Relaxed structures from a DFT study of these cases:
- tetrakis(dimethylamido)hafnium adsorbed on a full inhibitor layer of isopropanol (bound by iPrOH → C3H7O* + ½ H2; 3.8 per nm²) on bare Ru(0001)
- the reaction Hf(NMe2)4 → C8H23HfN4* + H* (by C-H scission; Hf(NMe2)4 = tetrakis(dimethylamido)hafnium) at a full inhibitor layer of isopropanol (bound by iPrOH → C3H7O* + ½ H2; 3.8 per nm²) on bare Ru(0001)
- the reaction [C3H7O]* + Hf(NMe2)4 → NMe2* + [C3H7O]Hf(NMe2)3 (Hf(NMe2)4 = tetrakis(dimethylamido)hafnium) at a full inhibitor layer of isopropanol (bound by iPrOH → C3H7O* + ½ H2; 3.8 per nm²) on bare Ru(0001)
- tetrakis(dimethylamido)hafnium adsorbed on a full inhibitor layer of isopropanol (bound by iPrOH → C3H7O* + ½ H2; 3.8 per nm²), less one molecule per cell, on bare Ru(0001)
- the reaction Hf(NMe2)4 → C8H23HfN4* + H* (by C-H scission; Hf(NMe2)4 = tetrakis(dimethylamido)hafnium) at a full inhibitor layer of isopropanol (bound by iPrOH → C3H7O* + ½ H2; 3.8 per nm²), less one molecule per cell, on bare Ru(0001)
- the reaction [C3H7O]* + Hf(NMe2)4 → NMe2* + [C3H7O]Hf(NMe2)3 (Hf(NMe2)4 = tetrakis(dimethylamido)hafnium) at a full inhibitor layer of isopropanol (bound by iPrOH → C3H7O* + ½ H2; 3.8 per nm²), less one molecule per cell, on bare Ru(0001)
- the reaction Hf(NMe2)4 → Hf(NMe2)3* + NMe2* (Hf(NMe2)4 = tetrakis(dimethylamido)hafnium) at a full inhibitor layer of isopropanol (bound by iPrOH → C3H7O* + ½ H2; 3.8 per nm²), less one molecule per cell, on bare Ru(0001)

They can include metastable forms and reference structures, such as a clean host or a free molecule. Learned potentials proposed many of the starting structures, and made any amorphous part.

A slab (C26H66HfN4O6Ru100), relaxed in r2SCAN+rVV10 with the first 50 atoms held:
203
Lattice="13.485 0 0 -6.7425 11.6784 0 0 0 30" pbc="T T F"
Ru 0 1.557 6
Ru 2.697 1.557 6
Ru 5.394 1.557 6
Ru 8.091 1.557 6
Ru 10.788 1.557 6
Ru -1.349 3.893 6
Ru 1.348 3.893 6
Ru 4.045 3.893 6
Ru 6.742 3.893 6
Ru 9.439 3.893 6
Ru -2.697 6.229 6
Ru 0 6.229 6
Ru 2.697 6.229 6
Ru 5.394 6.229 6
Ru 8.091 6.229 6
Ru -4.046 8.564 6
Ru -1.349 8.564 6
Ru 1.348 8.564 6
Ru 4.045 8.564 6
Ru 6.742 8.564 6
Ru -5.394 10.9 6
Ru -2.697 10.9 6
Ru 0 10.9 6
Ru 2.697 10.9 6
Ru 5.394 10.9 6
Ru 1.348 0.779 8.126
Ru 4.045 0.779 8.126
Ru 6.742 0.779 8.126
Ru 9.439 0.779 8.126
Ru 12.136 0.779 8.126
Ru 0 3.114 8.126
Ru 2.697 3.114 8.126
Ru 5.394 3.114 8.126
Ru 8.091 3.114 8.126
Ru 10.788 3.114 8.126
Ru -1.349 5.45 8.126
Ru 1.348 5.45 8.126
Ru 4.045 5.45 8.126
Ru 6.742 5.45 8.126
Ru 9.439 5.45 8.126
Ru -2.697 7.786 8.126
Ru 0 7.786 8.126
Ru 2.697 7.786 8.126
Ru 5.394 7.786 8.126
Ru 8.091 7.786 8.126
Ru -4.046 10.121 8.126
Ru -1.349 10.121 8.126
Ru 1.348 10.121 8.126
Ru 4.045 10.121 8.126
Ru 6.742 10.121 8.126
Ru 10.79 1.567 10.215
Ru 6.736 3.903 10.248
Ru -2.693 6.218 10.247
Ru -0.001 6.221 10.214
Ru 8.093 6.22 10.237
Ru 4.052 8.563 10.215
Ru -5.388 10.904 10.221
Ru -0.007 10.896 10.228
Ru 0.001 1.555 10.26
Ru 2.689 1.571 10.269
Ru 5.404 1.578 10.255
Ru 8.078 1.555 10.261
Ru -1.367 3.901 10.267
Ru 1.351 3.897 10.257
Ru 4.057 3.886 10.253
Ru 9.449 3.892 10.268
Ru 2.693 6.225 10.259
Ru 5.405 6.224 10.254
Ru -4.049 8.583 10.252
Ru -1.35 8.572 10.27
Ru 1.356 8.564 10.27
Ru 6.736 8.558 10.268
Ru -2.709 10.894 10.291
Ru 2.697 10.892 10.261
Ru 5.386 10.902 10.272
Ru 6.764 0.744 12.285
Ru 1.328 0.774 12.325
Ru 4.066 0.817 12.317
Ru 9.476 0.796 12.274
Ru 12.096 0.812 12.297
Ru 0.02 3.089 12.279
Ru 2.648 3.127 12.303
Ru 8.063 3.126 12.285
Ru 10.773 3.1 12.334
Ru -1.321 5.441 12.312
Ru 4.047 5.433 12.295
Ru 6.718 5.446 12.31
Ru 1.339 5.453 12.309
Ru 9.442 5.472 12.318
Ru 0.007 7.737 12.285
Ru 8.118 7.735 12.291
Ru -2.743 7.791 12.292
Ru 2.749 7.791 12.302
Ru 5.377 7.796 12.308
Ru -4.068 10.149 12.327
Ru -1.317 10.114 12.31
Ru 1.298 10.139 12.314
Ru 4.048 10.07 12.313
Ru 6.791 10.154 12.297
Ru 5.392 3.072 12.478
H 5.421 4.664 13.421
O 0.033 6.241 13.824
O 10.523 1.634 13.911
O 9.432 7 13.866
O 4.184 8.584 13.888
O -0.06 10.659 13.948
O -5.578 11.036 13.915
H 4.298 1.068 14.151
C 4.989 2.03 14.332
H 8.015 2.209 14.417
H 2.53 2.9 14.431
H 3.483 4.418 14.595
H 5.911 1.554 14.68
H -1.732 8.727 14.822
H 7.103 7.298 14.946
H 8.961 3.589 15.039
H 0.783 1.743 15.111
C 3.225 3.473 15.103
H 1.77 7.617 15.136
H 5.725 9.097 15.083
C 9.929 1.664 15.217
C 8.699 2.544 15.219
C 4.685 8.786 15.222
H 4.012 10.804 15.236
H 6.336 11.303 15.194
H -1.139 4.524 15.266
H 7.585 5.638 15.275
C 0.135 6.233 15.252
C 9.206 7.049 15.276
H 0.594 9.292 15.324
C -0.138 10.108 15.275
H -2.275 10.319 15.333
C -6.051 11.282 15.254
H 9.614 0.636 15.419
N 4.384 2.695 15.446
H 0.569 4.14 15.433
H 2.259 5.949 15.411
H 4.959 6.653 15.422
C -1.525 9.545 15.519
H 10.075 5.122 15.629
C 7.771 6.681 15.552
H -0.6 6.96 15.612
H -4.094 8.086 15.575
C 1.185 0.947 15.743
H 2.277 0.985 15.706
C -0.209 4.844 15.736
C 1.507 6.696 15.663
H 7.56 9.196 15.743
H -2.292 6.471 15.823
C 3.919 9.918 15.866
H 2.622 3.722 15.985
C -3.311 6.144 15.997
C 4.649 7.505 16.033
H 2.86 9.664 15.956
H 11.859 1.456 16.143
H 11.247 3.115 16.11
C -5.604 10.151 16.149
H 1.194 11.614 16.057
C 10.964 2.072 16.243
H 8.138 2.46 16.153
H -4.516 10.144 16.226
H 6.222 0.278 16.33
C 0.232 11.164 16.298
H 3.657 7.312 16.429
H -1.626 9.184 16.548
H 7.537 6.823 16.609
H 1.537 6.885 16.74
H 0.866 1.117 16.777
H -0.32 4.812 16.823
H 5.335 7.595 16.879
H 4.315 10.142 16.861
H -2.872 11.532 16.974
H -3.503 6.155 17.073
H 7.46 10.263 17.152
H 10.566 1.949 17.254
H 6.622 4.909 17.314
H 0.298 10.719 17.295
H 8.234 4.214 17.37
Hf 4.746 2.881 17.502
C 7.281 4.266 17.912
N 6.675 2.966 18.105
H 1.961 3.322 18.063
C -2.963 11.6 18.057
H 1.732 5.074 18.158
H -3.99 11.314 18.328
H 8.444 1.833 18.351
N 3.737 4.422 18.392
N 4.094 1.253 18.506
H -2.287 10.85 18.498
C 2.309 4.232 18.565
H 3.683 6.494 18.804
C 7.501 2.064 18.871
H 7.467 4.781 18.867
H 6.972 1.124 19.04
H 5.263 5.73 19.007
C 4.191 5.575 19.134
H 2.043 4.132 19.629
H 7.768 2.492 19.849
C 3.934 1.378 19.944
H 3.992 5.467 20.212
H 2.902 1.157 20.255
H 4.175 2.391 20.278
H 4.595 0.682 20.481

A slab (C18H42O6Ru100), relaxed in r2SCAN+rVV10 with the first 50 atoms held:
166
Lattice="13.485 0 0 -6.7425 11.6784 0 0 0 25" pbc="T T F"
Ru 0 1.557 6
Ru 2.697 1.557 6
Ru 5.394 1.557 6
Ru 8.091 1.557 6
Ru 10.788 1.557 6
Ru -1.349 3.893 6
Ru 1.348 3.893 6
Ru 4.045 3.893 6
Ru 6.742 3.893 6
Ru 9.439 3.893 6
Ru -2.697 6.229 6
Ru 0 6.229 6
Ru 2.697 6.229 6
Ru 5.394 6.229 6
Ru 8.091 6.229 6
Ru -4.046 8.564 6
Ru -1.349 8.564 6
Ru 1.348 8.564 6
Ru 4.045 8.564 6
Ru 6.742 8.564 6
Ru -5.394 10.9 6
Ru -2.697 10.9 6
Ru 0 10.9 6
Ru 2.697 10.9 6
Ru 5.394 10.9 6
Ru 1.348 0.779 8.126
Ru 4.045 0.779 8.126
Ru 6.742 0.779 8.126
Ru 9.439 0.779 8.126
Ru 12.136 0.779 8.126
Ru 0 3.114 8.126
Ru 2.697 3.114 8.126
Ru 5.394 3.114 8.126
Ru 8.091 3.114 8.126
Ru 10.788 3.114 8.126
Ru -1.349 5.45 8.126
Ru 1.348 5.45 8.126
Ru 4.045 5.45 8.126
Ru 6.742 5.45 8.126
Ru 9.439 5.45 8.126
Ru -2.697 7.786 8.126
Ru 0 7.786 8.126
Ru 2.697 7.786 8.126
Ru 5.394 7.786 8.126
Ru 8.091 7.786 8.126
Ru -4.046 10.121 8.126
Ru -1.349 10.121 8.126
Ru 1.348 10.121 8.126
Ru 4.045 10.121 8.126
Ru 6.742 10.121 8.126
Ru 10.789 1.568 10.219
Ru 1.362 3.893 10.25
Ru 4.045 3.886 10.249
Ru -0.002 6.223 10.22
Ru 8.089 6.22 10.24
Ru 4.055 8.562 10.222
Ru -5.384 10.903 10.222
Ru -0.007 10.901 10.217
Ru 0.001 1.557 10.265
Ru 2.688 1.569 10.254
Ru 5.402 1.566 10.253
Ru 8.076 1.555 10.26
Ru -1.364 3.904 10.271
Ru 6.74 3.9 10.254
Ru 9.446 3.891 10.267
Ru -2.69 6.221 10.252
Ru 2.701 6.228 10.259
Ru 5.407 6.226 10.252
Ru -4.043 8.58 10.252
Ru -1.344 8.571 10.287
Ru 1.354 8.564 10.28
Ru 6.737 8.558 10.276
Ru -2.697 10.883 10.274
Ru 2.694 10.893 10.267
Ru 5.389 10.906 10.274
Ru 1.347 0.79 12.324
Ru 4.044 0.829 12.275
Ru 6.731 0.78 12.323
Ru 9.475 0.804 12.28
Ru 12.089 0.813 12.311
Ru 0.038 3.091 12.281
Ru 2.705 3.115 12.305
Ru 5.392 3.122 12.311
Ru 8.035 3.134 12.29
Ru 10.776 3.102 12.335
Ru -1.307 5.443 12.321
Ru 1.356 5.444 12.302
Ru 4.052 5.397 12.287
Ru 6.707 5.439 12.302
Ru 9.441 5.481 12.314
Ru 0.018 7.728 12.313
Ru 8.113 7.734 12.302
Ru -2.739 7.801 12.307
Ru 2.744 7.802 12.303
Ru 5.387 7.783 12.32
Ru -1.34 10.127 12.334
Ru 1.311 10.148 12.311
Ru 4.061 10.068 12.316
Ru -4.05 10.16 12.337
Ru 6.794 10.159 12.298
O -0.022 10.937 13.839
O 10.523 1.617 13.919
O 0.122 6.172 13.866
O 9.425 6.991 13.859
O 4.274 8.609 13.91
O -5.463 11.012 13.872
H 7.979 2.113 14.734
H 5.936 9.07 14.982
H 1.1 1.716 15.061
H 9.024 3.5 15.085
H 2.539 5.748 15.097
H 0.955 3.925 15.173
H -0.788 4.21 15.222
H 2.013 7.432 15.202
C 4.885 8.837 15.198
H 4.361 10.9 15.168
H -2.174 11.508 15.249
H 5.664 1.217 15.299
C 10.008 1.595 15.264
H 10.389 4.976 15.283
H 7.824 5.377 15.288
C 0.409 5.991 15.265
H -2.044 6.382 15.349
C 9.379 6.867 15.286
H 7.245 7.039 15.285
C -0.111 10.963 15.275
C -5.727 11.259 15.271
C 8.784 2.478 15.385
H 0.496 8.908 15.385
H -1.256 9.153 15.403
H 6.665 11.266 15.37
H 9.705 0.561 15.45
H 2.638 0.983 15.531
H 5.031 6.702 15.488
C 0.171 4.542 15.622
C 1.82 6.422 15.572
H 0.851 11.361 15.628
C 5.502 0.206 15.679
C 1.556 0.935 15.674
C -2.978 5.969 15.721
C 8.01 6.376 15.692
H -3.934 7.872 15.683
H -0.284 6.642 15.81
H 7.931 9.175 15.752
C -0.301 9.546 15.77
C 4.229 10.041 15.828
H 12.022 1.422 16.012
H 3.157 9.86 15.958
H -4.057 10.103 15.958
C 4.812 7.6 16.07
C -5.143 10.128 16.083
C 11.109 1.98 16.23
H 11.33 3.044 16.158
H 8.412 2.492 16.414
H 3.828 7.498 16.52
H 1.327 1.132 16.725
H 0.181 4.395 16.706
H 1.977 6.404 16.654
H 5.402 0.242 16.767
H -2.931 5.884 16.81
H 7.914 6.343 16.78
H 4.67 10.267 16.803
H 5.546 7.679 16.875
H -0.292 9.512 16.862
H -5.37 10.258 17.144
H 10.802 1.763 17.257

A slab (C26H66HfN4O6Ru100), relaxed in r2SCAN+rVV10 with the first 50 atoms held:
203
Lattice="13.485 0 0 -6.7425 11.6784 0 0 0 30" pbc="T T F"
Ru 0 1.557 6
Ru 2.697 1.557 6
Ru 5.394 1.557 6
Ru 8.091 1.557 6
Ru 10.788 1.557 6
Ru -1.349 3.893 6
Ru 1.348 3.893 6
Ru 4.045 3.893 6
Ru 6.742 3.893 6
Ru 9.439 3.893 6
Ru -2.697 6.229 6
Ru 0 6.229 6
Ru 2.697 6.229 6
Ru 5.394 6.229 6
Ru 8.091 6.229 6
Ru -4.046 8.564 6
Ru -1.349 8.564 6
Ru 1.348 8.564 6
Ru 4.045 8.564 6
Ru 6.742 8.564 6
Ru -5.394 10.9 6
Ru -2.697 10.9 6
Ru 0 10.9 6
Ru 2.697 10.9 6
Ru 5.394 10.9 6
Ru 1.348 0.779 8.126
Ru 4.045 0.779 8.126
Ru 6.742 0.779 8.126
Ru 9.439 0.779 8.126
Ru 12.136 0.779 8.126
Ru 0 3.114 8.126
Ru 2.697 3.114 8.126
Ru 5.394 3.114 8.126
Ru 8.091 3.114 8.126
Ru 10.788 3.114 8.126
Ru -1.349 5.45 8.126
Ru 1.348 5.45 8.126
Ru 4.045 5.45 8.126
Ru 6.742 5.45 8.126
Ru 9.439 5.45 8.126
Ru -2.697 7.786 8.126
Ru 0 7.786 8.126
Ru 2.697 7.786 8.126
Ru 5.394 7.786 8.126
Ru 8.091 7.786 8.126
Ru -4.046 10.121 8.126
Ru -1.349 10.121 8.126
Ru 1.348 10.121 8.126
Ru 4.045 10.121 8.126
Ru 6.742 10.121 8.126
Ru -1.357 3.89 10.234
Ru 1.354 3.878 10.232
Ru 4.047 3.887 10.246
Ru -0.008 6.242 10.24
Ru 8.088 6.227 10.246
Ru 4.049 8.557 10.213
Ru -5.397 10.901 10.247
Ru -0.005 10.905 10.215
Ru 2.702 10.897 10.244
Ru -0.009 1.55 10.295
Ru 2.687 1.573 10.251
Ru 5.403 1.553 10.288
Ru 8.086 1.561 10.264
Ru 10.807 1.566 10.268
Ru 6.753 3.902 10.253
Ru 9.448 3.893 10.258
Ru -2.701 6.227 10.256
Ru 2.708 6.238 10.267
Ru 5.402 6.229 10.271
Ru -4.052 8.567 10.255
Ru -1.364 8.568 10.287
Ru 1.352 8.552 10.256
Ru 6.745 8.562 10.275
Ru -2.686 10.888 10.255
Ru 5.383 10.925 10.269
Ru 1.382 0.775 12.306
Ru 3.997 0.764 12.294
Ru 6.774 0.754 12.332
Ru 9.455 0.815 12.283
Ru 5.447 3.104 12.313
Ru 8.116 3.104 12.292
Ru 10.744 3.135 12.302
Ru -0.004 3.152 12.297
Ru 2.727 3.18 12.326
Ru -1.315 5.43 12.308
Ru 4.048 5.38 12.335
Ru 6.745 5.45 12.295
Ru 1.306 5.475 12.263
Ru 9.446 5.471 12.327
Ru -2.703 7.787 12.315
Ru 0.005 7.784 12.292
Ru 2.71 7.805 12.316
Ru 5.377 7.778 12.31
Ru 8.121 7.757 12.322
Ru -1.313 10.12 12.334
Ru 1.3 10.14 12.276
Ru 4.03 10.077 12.265
Ru 6.742 10.124 12.294
Ru -4.04 10.172 12.301
Ru 12.115 0.815 12.397
O 0.009 4.664 13.827
O 9.274 6.908 13.943
O 4.07 8.544 13.871
O 0.096 10.88 13.906
O -4.078 11.648 13.908
O 3.148 4.334 14.075
H 5.227 2.433 14.233
H 5.808 10.178 14.288
H 3.52 10.868 14.462
H 9.897 0.935 14.553
H 5.702 4.161 14.616
H 7.08 5.64 14.63
H -6.39 11.361 14.686
N 11.931 0.48 14.845
C 10.52 0.124 14.978
C 5.152 3.283 14.962
C 6.102 11.017 14.963
H 8.447 4.61 15.082
H 5.334 6.65 15.1
H -5.197 9.593 15.081
H 1.632 10.334 15.129
H -0.967 2.729 15.219
C 3.707 3.664 15.201
C -0.016 4.634 15.244
H 2.772 6.707 15.189
H -0.225 8.692 15.234
H -3.459 9.366 15.164
C 0.595 10.668 15.247
H -1.962 11.508 15.235
H 3.102 2.758 15.33
H -2.086 4.074 15.254
H -1.062 6.491 15.322
C 8.796 6.729 15.283
C 4.101 8.365 15.3
C -4.068 11.409 15.324
H 7.749 1.091 15.377
C 7.899 5.516 15.354
H 0.687 6.633 15.439
H 6.239 8.137 15.371
H 1.974 8.267 15.396
H 8.204 7.615 15.527
H 0.95 4.223 15.553
C -4.292 9.938 15.583
C -1.14 3.718 15.672
C 5.342 7.587 15.659
C 2.829 7.669 15.704
H 1.855 0.313 15.76
C -0.167 6.044 15.757
H 4.141 9.359 15.764
C 3.991 0.191 15.893
H 4.058 1.273 15.94
H 9.525 2.686 15.925
H 5.663 2.906 15.853
C -0.176 9.546 15.912
C 7.353 0.297 16.016
H 6.158 10.547 15.963
H 3.409 11.655 16.024
H -2.955 5.736 16.077
H -2.869 7.499 16.154
H -1.195 9.839 16.157
H 1.151 2.292 16.305
H 7.453 5.401 16.347
C -3.533 6.64 16.256
H 6.362 0.593 16.353
H 4.298 5.333 16.449
C 3.604 4.495 16.473
H 2.598 4.888 16.617
H 5.383 7.368 16.729
H -4.37 9.734 16.656
H -1.22 3.682 16.764
H -0.24 6.075 16.848
H 2.781 7.503 16.784
H 0.328 9.234 16.832
H 7.996 0.203 16.896
H -2.596 11.472 16.9
Hf 11.928 1.054 16.987
C 9.433 2.88 16.999
H 9.573 3.959 17.146
H 8.399 2.641 17.289
H 3.857 3.869 17.334
H 9.575 6.613 17.282
C 1.256 2.235 17.392
H 2.215 1.737 17.601
N 10.395 2.121 17.766
H 1.334 3.264 17.773
N 0.149 1.526 17.991
H 5.711 9.116 17.99
H 3.232 9.669 18.114
H 6.864 10.455 18.121
N 4.846 11.05 18.106
C 5.885 10.099 18.45
H 2.797 11.359 18.433
C 3.561 10.6 18.604
C 10.27 2.392 19.183
C 0.365 1.358 19.414
H 10.458 3.452 19.413
H 9.259 2.155 19.544
H 5.936 9.941 19.538
H 1.309 0.827 19.609
H 3.6 10.396 19.685
H 10.978 1.79 19.756
H -0.444 0.78 19.86
H 0.425 2.326 19.933

A slab (C18H42O6Ru100), relaxed in r2SCAN+rVV10 with the first 50 atoms held:
166
Lattice="13.485 0 0 -6.7425 11.6784 0 0 0 25" pbc="T T F"
Ru 0 1.557 6
Ru 2.697 1.557 6
Ru 5.394 1.557 6
Ru 8.091 1.557 6
Ru 10.788 1.557 6
Ru -1.349 3.893 6
Ru 1.348 3.893 6
Ru 4.045 3.893 6
Ru 6.742 3.893 6
Ru 9.439 3.893 6
Ru -2.697 6.229 6
Ru 0 6.229 6
Ru 2.697 6.229 6
Ru 5.394 6.229 6
Ru 8.091 6.229 6
Ru -4.046 8.564 6
Ru -1.349 8.564 6
Ru 1.348 8.564 6
Ru 4.045 8.564 6
Ru 6.742 8.564 6
Ru -5.394 10.9 6
Ru -2.697 10.9 6
Ru 0 10.9 6
Ru 2.697 10.9 6
Ru 5.394 10.9 6
Ru 1.348 0.779 8.126
Ru 4.045 0.779 8.126
Ru 6.742 0.779 8.126
Ru 9.439 0.779 8.126
Ru 12.136 0.779 8.126
Ru 0 3.114 8.126
Ru 2.697 3.114 8.126
Ru 5.394 3.114 8.126
Ru 8.091 3.114 8.126
Ru 10.788 3.114 8.126
Ru -1.349 5.45 8.126
Ru 1.348 5.45 8.126
Ru 4.045 5.45 8.126
Ru 6.742 5.45 8.126
Ru 9.439 5.45 8.126
Ru -2.697 7.786 8.126
Ru 0 7.786 8.126
Ru 2.697 7.786 8.126
Ru 5.394 7.786 8.126
Ru 8.091 7.786 8.126
Ru -4.046 10.121 8.126
Ru -1.349 10.121 8.126
Ru 1.348 10.121 8.126
Ru 4.045 10.121 8.126
Ru 6.742 10.121 8.126
Ru 5.401 1.567 10.241
Ru 10.784 1.554 10.212
Ru 1.352 3.898 10.218
Ru 6.741 3.895 10.25
Ru 8.091 6.23 10.243
Ru 1.339 8.562 10.24
Ru 4.051 8.553 10.233
Ru -5.39 10.896 10.221
Ru 2.687 10.914 10.249
Ru -0.003 1.564 10.278
Ru 2.699 1.567 10.286
Ru 8.093 1.555 10.255
Ru -1.354 3.891 10.269
Ru 4.048 3.883 10.263
Ru 9.442 3.903 10.265
Ru -2.702 6.235 10.256
Ru 0.009 6.241 10.251
Ru 2.691 6.227 10.255
Ru 5.397 6.232 10.254
Ru -4.036 8.573 10.26
Ru -1.346 8.565 10.261
Ru 6.733 8.563 10.251
Ru -2.705 10.889 10.262
Ru 0.001 10.897 10.255
Ru 5.401 10.896 10.276
Ru 1.334 0.736 12.312
Ru 4.099 0.798 12.311
Ru 6.725 0.774 12.312
Ru 9.436 0.804 12.31
Ru 12.093 0.804 12.302
Ru 2.696 3.131 12.334
Ru 8.035 3.137 12.287
Ru 0.056 3.15 12.313
Ru 5.404 3.16 12.308
Ru 6.742 5.446 12.311
Ru -1.381 5.492 12.306
Ru 1.351 5.454 12.309
Ru 4.098 5.47 12.288
Ru 9.426 5.477 12.327
Ru 8.092 7.742 12.288
Ru -2.677 7.803 12.309
Ru -0.031 7.77 12.303
Ru 2.697 7.811 12.303
Ru 5.437 7.767 12.301
Ru -4.083 10.108 12.335
Ru -1.346 10.132 12.331
Ru 1.391 10.086 12.32
Ru 4.034 10.066 12.297
Ru 6.759 10.122 12.315
Ru 10.781 3.102 12.362
H 10.773 4.659 13.395
O 10.753 1.51 13.823
O 5.482 0.011 13.85
O 1.387 3.987 13.853
O 2.737 9.239 13.88
O -5.512 10.922 13.858
H 4.793 8.018 15.028
H 3.168 5.521 15.114
H 8.455 5.903 15.128
H 0.751 6.27 15.197
H -2.925 7.49 15.192
C -5.938 10.957 15.238
H 6.478 11.207 15.204
C 5.724 0.068 15.267
H 8.558 1.475 15.289
C 10.712 1.494 15.267
H -0.67 1.894 15.326
H 5.771 2.216 15.294
C 1.451 4.238 15.276
H -0.543 5.071 15.267
H 2.352 7.855 15.335
C 2.818 8.845 15.266
H 7.173 8.838 15.268
H 6.81 0.01 15.394
H 1.575 1.274 15.355
H 9.289 3.089 15.375
H 3.568 3.814 15.357
H 10.798 0.434 15.542
H -1.703 3.325 15.547
H -1.22 9.62 15.501
H 4.766 9.711 15.549
H 4.169 1.521 15.578
C 2.873 4.606 15.643
C 0.453 5.315 15.641
H -2.728 10.505 15.648
C 9.381 2.054 15.716
C 4.273 8.742 15.665
C 5.233 1.401 15.789
C 11.898 2.268 15.786
H 1.169 3.297 15.761
H -4.687 9.307 15.782
C 7.742 9.581 15.832
H 0.98 9.805 15.785
C -1.667 10.534 15.899
C 1.549 0.372 15.972
H 2.408 10.837 15.972
C 2.024 9.823 16.099
H 2.574 0.076 16.189
C 8.57 5.882 16.223
C -2.728 7.196 16.232
H -1.658 7.085 16.39
H 8.101 4.983 16.616
C 10.034 5.917 16.557
H 8.061 6.776 16.593
H 2.955 4.782 16.719
H 0.389 5.422 16.727
H 4.365 8.417 16.705
H 9.31 2.049 16.805
H 1.049 0.604 16.915
H 5.396 1.479 16.867
H 11.972 2.178 16.872
H -3.112 8.002 16.865
H 7.419 9.562 16.876
H -1.552 10.546 16.986
O 10.607 4.965 17.051
H 2.074 9.558 17.157
